Relaxed structures: Pnma SrHfO3(010) on C2/c V2Se9(110)

2 cells of SrHfO3(010) on 1 of V2Se9(110), with [10-1] along [001]; the film is strained by +3.4% and −3.1% in the plane and +0.2% along its normal. The learned potential PET-MAD placed the film on the substrate, for up to three pairs of terminations. DFT then relaxed up to 6 Å on each side of the interface, with the rest of the substrate held and the rest of the film rigid, and the same atoms of each slab alone.

The interface (20 Hf, 60 O, 54 Se, 20 Sr and 12 V atoms), relaxed in r2SCAN+rVV10:
166
Lattice="8.1498 0 0 -0.5548 8.178 0 0 0 57.6" pbc="T T F"
Se 5.01 5.797 6.913
Se 3.109 3.157 7.755
Se 7.029 5.812 8.019
V 5.429 4.095 8.576
Se 5.545 1.676 8.908
Se 1.713 4.207 9.329
Se 1.178 0.809 9.465
Se 2.638 7.87 9.493
Se 7.366 3.017 9.721
V 3.165 2.186 10.097
Se 4.413 4.621 10.532
Se 0.354 6.111 11.589
Se 6.149 7.09 11.599
V 2.14 0.204 11.708
Se 4.249 1.508 12.247
Se 2.251 2.63 12.401
Se 7.84 0.729 12.552
Se 2.791 6.322 12.558
Se 6.31 4.296 13.722
V 7.312 6.608 13.825
Se 1.61 7.539 14.191
Se 0.136 4.526 14.873
Se 5.24 7.455 14.97
Se 3.765 4.442 15.652
V 6.214 5.373 16.017
Se 7.215 7.684 16.121
Se 6.24 3.074 17.291
Se 2.585 5.659 17.285
Se 3.695 1.149 17.492
Se 1.72 2.322 17.512
V 3.792 3.599 18.142
Se 7.421 4.897 18.198
Se 5.003 5.891 18.253
Se 0.928 7.548 19.637
Se 7.214 0.364 19.692
V 2.694 1.662 19.748
Se 4.765 2.939 20.378
Se 2.79 4.113 20.398
Se 0.245 2.188 20.599
Se 3.346 7.78 20.605
Se 6.865 5.755 21.769
V -0.283 8.066 21.872
Se 2.72 0.819 22.237
Se 0.69 5.984 22.92
Se 6.35 0.736 23.017
Se 4.32 5.9 23.699
V 6.768 6.832 24.064
Se 0.175 0.965 24.168
Se 3.174 7.197 25.323
Se 6.814 4.555 25.375
Se 4.139 2.732 25.585
Se 2.184 3.902 25.889
V 4.372 5.164 26.206
Se -0.148 6.407 26.23
Se 5.6 7.402 26.238
Se 2.227 0.835 27.733
V 3.488 3.122 27.97
Se 5.077 1.166 28.389
Se 5.445 4.577 28.416
Se 3.448 5.707 28.467
Se 7.441 2.38 28.8
Se 1.403 3.468 29.507
Se 6.597 7.583 29.739
V 0.904 0.942 29.838
Se 0.569 6.597 29.782
Se 4.045 2.033 30.269
O 1.222 1.069 31.579
O 3.17 7.394 32.246
O 7.517 3.314 32.27
O 5.202 5.154 32.281
Hf 5.543 3.126 32.393
Hf 1.371 3.192 32.423
Hf 5.237 7.178 32.428
Hf 1.207 7.14 32.461
O 5.782 1.08 32.743
O 3.38 2.946 32.706
O 1.413 5.176 32.822
O 7.286 7.12 32.837
Sr 7.679 0.918 34.4
Sr 3.822 1.025 34.363
O 1.131 2.804 34.364
O 5.603 3.379 34.404
Sr 3.465 4.985 34.351
Sr 7.433 5.109 34.355
O 4.931 7.014 34.415
O 1.303 7.707 34.386
O 1.538 5.191 36.097
O 5.898 1.091 36.196
O 3.436 2.833 36.169
O 7.241 6.921 36.155
Hf 1.398 3.135 36.43
Hf 1.108 7.234 36.429
Hf 5.459 3.126 36.456
Hf 5.189 7.22 36.457
O 7.503 3.425 36.712
O 5.047 5.155 36.717
O 3.148 7.495 36.743
O 1.236 1.076 36.759
Sr 3.371 1.203 38.473
Sr 7.517 1.278 38.472
O 5.281 2.791 38.472
O 1.746 3.313 38.473
Sr 7.169 5.292 38.473
Sr 3.165 5.367 38.472
O 0.929 6.88 38.472
O 5.544 7.402 38.473
O 1.226 1.08 40.235
O 7.499 3.439 40.211
O 5.023 5.169 40.235
O 3.147 7.528 40.211
Hf 1.391 3.139 40.513
Hf 5.466 3.139 40.513
Hf 1.114 7.228 40.513
Hf 5.188 7.228 40.513
O 5.907 1.109 40.789
O 3.434 2.833 40.814
O 1.555 5.198 40.789
O 7.231 6.922 40.814
Sr 7.766 0.909 42.555
Sr 3.765 0.985 42.555
O 1.037 2.964 42.554
O 5.65 3.488 42.554
Sr 3.414 4.998 42.555
Sr 7.563 5.074 42.555
O 4.834 7.053 42.554
O 1.297 7.577 42.554
O 5.91 1.109 44.318
O 3.434 2.833 44.295
O 1.558 5.199 44.318
O 7.232 6.922 44.295
Hf 1.392 3.138 44.595
Hf 5.466 3.139 44.596
Hf 1.114 7.228 44.596
Hf 5.19 7.227 44.595
O 1.226 1.08 44.873
O 7.5 3.44 44.897
O 5.024 5.169 44.873
O 3.147 7.529 44.897
Sr 3.361 1.22 46.618
Sr 7.5 1.293 46.615
O 5.303 2.793 46.629
O 1.74 3.312 46.629
Sr 7.158 5.309 46.618
Sr 3.148 5.382 46.615
O 0.951 6.882 46.629
O 5.537 7.401 46.629
O 1.15 1.075 48.418
O 7.497 3.522 48.413
O 4.947 5.164 48.418
O 3.144 7.611 48.413
Hf 1.414 3.127 48.711
Hf 5.476 3.115 48.712
Hf 1.123 7.204 48.712
Hf 5.212 7.216 48.711
O 5.988 1.11 48.956
O 3.439 2.743 48.958
O 1.636 5.199 48.956
O 7.236 6.832 48.958
Sr 3.76 0.834 50.575
Sr 7.913 0.921 50.578
Sr 7.558 4.923 50.575
Sr 3.561 5.011 50.578
O 1.025 3.012 50.706
O 5.569 3.515 50.706
O 4.822 7.101 50.706
O 1.216 7.604 50.706

The strained slab of Pnma SrHfO3(010) alone (20 Hf, 60 O and 20 Sr atoms), relaxed in r2SCAN+rVV10:
100
Lattice="8.1498 0 0 -0.5548 8.178 0 0 0 32" pbc="T T F"
O 7.514 3.266 6.699
O 3.162 7.355 6.699
O 1.418 1.08 6.806
O 5.215 5.169 6.806
Hf 1.365 3.081 7.031
Hf 5.534 3.16 7.029
Hf 1.182 7.249 7.029
Hf 5.162 7.17 7.031
O 5.714 1.095 7.234
O 3.44 3.038 7.224
O 1.362 5.184 7.234
O 7.237 7.127 7.224
Sr 7.702 0.932 8.867
Sr 3.721 1.056 8.851
Sr 3.35 5.021 8.867
Sr 7.518 5.145 8.851
O 1.074 2.94 8.969
O 5.697 3.415 8.969
O 4.872 7.029 8.969
O 1.345 7.503 8.969
O 5.898 1.103 10.732
O 3.436 2.846 10.689
O 1.546 5.192 10.732
O 7.233 6.936 10.689
Hf 1.385 3.15 11.022
Hf 5.456 3.139 11.022
Hf 1.104 7.227 11.022
Hf 5.183 7.239 11.022
O 1.249 1.077 11.293
O 7.498 3.417 11.331
O 5.047 5.166 11.293
O 3.146 7.506 11.331
Sr 3.369 1.205 13.045
Sr 7.514 1.28 13.044
O 5.278 2.793 13.044
O 1.744 3.316 13.044
Sr 7.166 5.294 13.045
Sr 3.162 5.369 13.044
O 0.926 6.883 13.044
O 5.541 7.405 13.044
O 1.223 1.082 14.807
O 7.496 3.441 14.783
O 5.021 5.171 14.807
O 3.144 7.53 14.783
Hf 1.388 3.141 15.085
Hf 5.463 3.142 15.085
Hf 1.111 7.231 15.085
Hf 5.186 7.23 15.085
O 5.904 1.112 15.361
O 3.431 2.836 15.386
O 1.552 5.201 15.361
O 7.229 6.925 15.386
Sr 7.764 0.912 17.127
Sr 3.763 0.988 17.127
O 1.034 2.967 17.126
O 5.647 3.491 17.126
Sr 3.411 5 17.127
Sr 7.56 5.077 17.127
O 4.832 7.056 17.126
O 1.295 7.58 17.126
O 5.908 1.112 18.889
O 3.432 2.836 18.867
O 1.555 5.201 18.889
O 7.229 6.925 18.867
Hf 1.389 3.14 19.167
Hf 5.464 3.142 19.167
Hf 1.112 7.231 19.167
Hf 5.187 7.229 19.167
O 1.224 1.083 19.444
O 5.021 5.172 19.444
O 7.497 3.443 19.469
O 3.145 7.532 19.469
Sr 3.358 1.223 21.19
Sr 7.498 1.295 21.187
O 5.301 2.795 21.201
O 1.737 3.315 21.201
Sr 7.155 5.312 21.19
Sr 3.145 5.384 21.187
O 0.948 6.884 21.201
O 5.534 7.404 21.201
O 1.147 1.078 22.99
O 7.494 3.525 22.985
O 4.944 5.167 22.99
O 3.142 7.614 22.985
Hf 1.411 3.13 23.283
Hf 5.473 3.118 23.284
Hf 1.121 7.207 23.284
Hf 5.209 7.219 23.283
O 5.986 1.112 23.527
O 3.436 2.745 23.53
O 1.633 5.201 23.527
O 7.233 6.834 23.53
Sr 3.758 0.837 25.147
Sr 7.91 0.924 25.149
Sr 7.555 4.926 25.147
Sr 3.558 5.013 25.149
O 1.022 3.014 25.277
O 5.566 3.517 25.277
O 4.82 7.103 25.277
O 1.214 7.606 25.277

The interface (20 Hf, 60 O, 54 Se, 20 Sr and 12 V atoms), relaxed in r2SCAN+rVV10:
166
Lattice="8.1498 0 0 -0.5548 8.178 0 0 0 57.6" pbc="T T F"
Se 5.01 5.797 6.665
Se 3.109 3.157 7.507
Se 7.029 5.812 7.771
V 5.429 4.095 8.328
Se 5.545 1.676 8.66
Se 1.713 4.207 9.081
Se 1.178 0.809 9.217
Se 2.638 7.87 9.245
Se 7.366 3.017 9.473
V 3.165 2.186 9.849
Se 4.413 4.621 10.284
Se 0.354 6.111 11.341
Se 6.149 7.09 11.351
V 2.14 0.204 11.46
Se 4.249 1.508 11.999
Se 2.251 2.63 12.153
Se 7.84 0.729 12.304
Se 2.791 6.322 12.31
Se 6.31 4.296 13.474
V 7.312 6.608 13.577
Se 1.61 7.539 13.942
Se 0.136 4.526 14.625
Se 5.24 7.455 14.722
Se 3.765 4.442 15.404
V 6.214 5.373 15.769
Se 7.215 7.684 15.873
Se 6.24 3.074 17.043
Se 2.585 5.659 17.037
Se 3.695 1.149 17.244
Se 1.72 2.322 17.264
V 3.792 3.599 17.894
Se 7.421 4.897 17.95
Se 5.003 5.891 18.005
Se 7.214 0.364 19.444
Se 0.928 7.548 19.389
V 2.694 1.662 19.5
Se 4.765 2.939 20.13
Se 2.79 4.113 20.15
Se 0.245 2.188 20.351
Se 3.346 7.78 20.357
Se 6.865 5.755 21.521
V -0.283 8.066 21.624
Se 2.72 0.819 21.989
Se 0.69 5.984 22.672
Se 6.35 0.736 22.769
Se 4.32 5.9 23.451
V 6.768 6.832 23.816
Se 0.175 0.965 23.92
Se 3.164 7.185 25.047
Se 6.779 4.541 25.119
Se 4.173 2.724 25.34
Se 2.183 3.876 25.473
V 4.344 5.141 25.948
Se -0.183 6.367 25.998
Se 5.58 7.383 26.025
Se 1.953 0.822 26.989
V 3.276 3.092 27.66
Se 3.262 5.658 28.114
Se 7.193 2.367 28.225
Se 4.8 1.123 28.253
Se 5.272 4.511 28.254
V 1.048 1.175 29.014
Se 1.032 3.639 28.971
Se 7.021 7.642 29.369
Se 3.36 1.955 29.995
Se 0.99 7.16 30.246
O 2.139 1.945 32.324
O 6.707 2.383 32.395
Sr -0.117 4.439 32.396
Sr 4.072 4.459 32.419
O 5.994 5.922 32.387
O 2.511 6.4 32.351
Sr 4.319 0.31 32.515
Sr 0.131 0.445 32.549
O 6.17 0.158 34.149
O 4.331 2.606 34.111
O 1.775 4.251 34.117
O 0.006 6.677 34.097
Hf 2.3 2.249 34.354
Hf 6.365 2.254 34.383
Hf 2.027 6.297 34.351
Hf 6.114 6.304 34.366
O 2.821 0.194 34.593
O 0.282 1.857 34.689
O 6.624 4.282 34.688
O 4.089 5.932 34.672
Sr 0.636 0.047 36.442
O 6.03 2.034 36.447
O 2.489 2.551 36.424
Sr 0.291 4.062 36.447
O 1.721 6.136 36.424
O 6.3 6.644 36.442
Sr 4.082 8.134 36.437
Sr 4.428 4.137 36.453
O 2.765 0.186 38.192
O 0.29 1.916 38.168
O 6.563 4.275 38.192
O 4.087 6.005 38.168
Hf 2.323 2.215 38.469
Hf 6.398 2.216 38.47
Hf 2.045 6.305 38.47
Hf 6.12 6.304 38.469
O 6.234 0.156 38.745
O 1.881 4.245 38.745
O 4.355 2.521 38.771
O 0.002 6.61 38.771
Sr 0.226 0.281 40.512
Sr 4.375 0.357 40.511
O 2.139 1.866 40.511
O 6.752 2.39 40.511
Sr 0.022 4.446 40.511
Sr 4.023 4.37 40.512
O 5.936 5.955 40.511
O 2.399 6.479 40.511
O 6.23 0.156 42.274
O 4.354 2.522 42.251
O 1.878 4.245 42.274
O 0.002 6.611 42.251
Hf 2.322 2.215 42.552
Hf 6.396 2.217 42.552
Hf 2.044 6.306 42.552
Hf 6.119 6.304 42.552
O 2.765 0.185 42.829
O 6.562 4.274 42.829
O 0.289 1.914 42.854
O 4.086 6.003 42.854
Sr 0.62 0.063 44.593
O 6.042 2.041 44.593
O 2.508 2.564 44.593
Sr 0.271 4.077 44.593
Sr 4.417 4.152 44.593
O 1.69 6.13 44.593
O 6.305 6.653 44.593
Sr 4.069 8.166 44.593
O 0.29 1.916 46.331
O 4.087 6.005 46.331
O 2.765 0.186 46.356
O 6.563 4.275 46.356
Hf 2.338 2.215 46.619
Hf 6.403 2.201 46.619
Hf 2.051 6.29 46.619
Hf 6.135 6.303 46.619
O 6.223 0.158 46.901
O 4.353 2.531 46.941
O 1.871 4.247 46.901
O 0.001 6.62 46.941
O 2.114 1.93 48.666
O 6.706 2.402 48.668
O 5.911 6.019 48.666
O 2.354 6.491 48.668
Sr 0.267 0.218 48.794
Sr 4.432 0.329 48.778
Sr 4.064 4.307 48.794
Sr 0.08 4.418 48.778
O 6.405 0.165 50.416
O 4.35 2.337 50.426
O 2.053 4.254 50.416
O -0.003 6.426 50.426
Hf 2.253 2.193 50.61
Hf 6.42 2.276 50.609
Hf 6.05 6.282 50.61
Hf 2.067 6.365 50.609
O 2.608 0.184 50.827
O 6.406 4.274 50.827
O 0.274 2.051 50.912
O 4.072 6.14 50.912

The strained slab of Pnma SrHfO3(010) alone (20 Hf, 60 O and 20 Sr atoms), relaxed in r2SCAN+rVV10:
100
Lattice="8.1498 0 0 -0.5548 8.178 0 0 0 32" pbc="T T F"
O 2.235 1.808 6.723
O 6.772 2.301 6.723
O 6.032 5.897 6.723
O 2.42 6.39 6.723
Sr 4.244 0.305 6.863
Sr 0.247 0.391 6.864
Sr -0.109 4.394 6.863
Sr 4.044 4.479 6.864
O 6.161 0.117 8.484
O 4.364 2.573 8.475
O 1.809 4.205 8.484
O 0.012 6.662 8.475
Hf 2.326 2.201 8.722
Hf 6.388 2.188 8.722
Hf 2.035 6.277 8.722
Hf 6.124 6.29 8.722
O 2.859 0.149 9.008
O 0.308 1.789 9.016
O 6.656 4.238 9.008
O 4.106 5.878 9.016
Sr 0.652 0.006 10.816
O 6.075 1.995 10.795
O 2.511 2.512 10.794
Sr 0.304 4.017 10.818
Sr 4.45 4.095 10.816
O 1.722 6.084 10.795
O 6.308 6.601 10.794
Sr 4.102 8.106 10.818
O 0.307 1.875 12.533
O 4.104 5.964 12.533
O 2.782 0.145 12.557
O 6.58 4.234 12.557
Hf 2.34 2.174 12.835
Hf 6.415 2.175 12.835
Hf 2.063 6.263 12.835
Hf 6.137 6.263 12.835
O 6.251 0.115 13.111
O 4.372 2.48 13.136
O 1.898 4.204 13.111
O 0.019 6.569 13.136
Sr 0.243 0.239 14.877
Sr 4.392 0.315 14.876
O 2.156 1.825 14.876
O 6.769 2.349 14.876
Sr 4.04 4.328 14.877
Sr 0.039 4.404 14.876
O 5.953 5.914 14.876
O 2.416 6.438 14.876
O 6.247 0.115 16.639
O 4.371 2.481 16.616
O 1.895 4.204 16.639
O 0.019 6.569 16.616
Hf 2.339 2.174 16.917
Hf 6.413 2.175 16.917
Hf 2.061 6.264 16.917
Hf 6.137 6.263 16.917
O 2.782 0.144 17.194
O 0.306 1.873 17.219
O 6.579 4.233 17.194
O 4.103 5.962 17.219
Sr 0.637 0.022 18.959
O 6.059 2 18.958
O 2.525 2.522 18.958
Sr 0.289 4.036 18.958
Sr 4.434 4.111 18.959
O 1.707 6.089 18.958
O 6.322 6.611 18.958
Sr 4.086 8.125 18.958
O 2.782 0.145 20.721
O 0.307 1.875 20.696
O 6.58 4.234 20.721
O 4.104 5.964 20.696
Hf 2.355 2.173 20.984
Hf 6.42 2.16 20.984
Hf 2.068 6.249 20.984
Hf 6.152 6.262 20.984
O 6.24 0.117 21.266
O 4.37 2.49 21.306
O 1.888 4.206 21.266
O 0.018 6.579 21.306
O 2.131 1.889 23.031
O 6.723 2.361 23.033
O 5.928 5.978 23.031
O 2.371 6.45 23.033
Sr 4.449 0.288 23.143
Sr 0.097 4.377 23.143
Sr 0.284 0.177 23.159
Sr 4.081 4.266 23.159
O 6.422 0.123 24.78
O 4.367 2.296 24.791
O 2.07 4.213 24.78
O 0.014 6.385 24.791
Hf 2.27 2.152 24.975
Hf 6.437 2.235 24.974
Hf 6.068 6.241 24.975
Hf 2.085 6.324 24.974
O 2.625 0.143 25.192
O 6.423 4.232 25.192
O 0.291 2.01 25.277
O 4.089 6.099 25.277
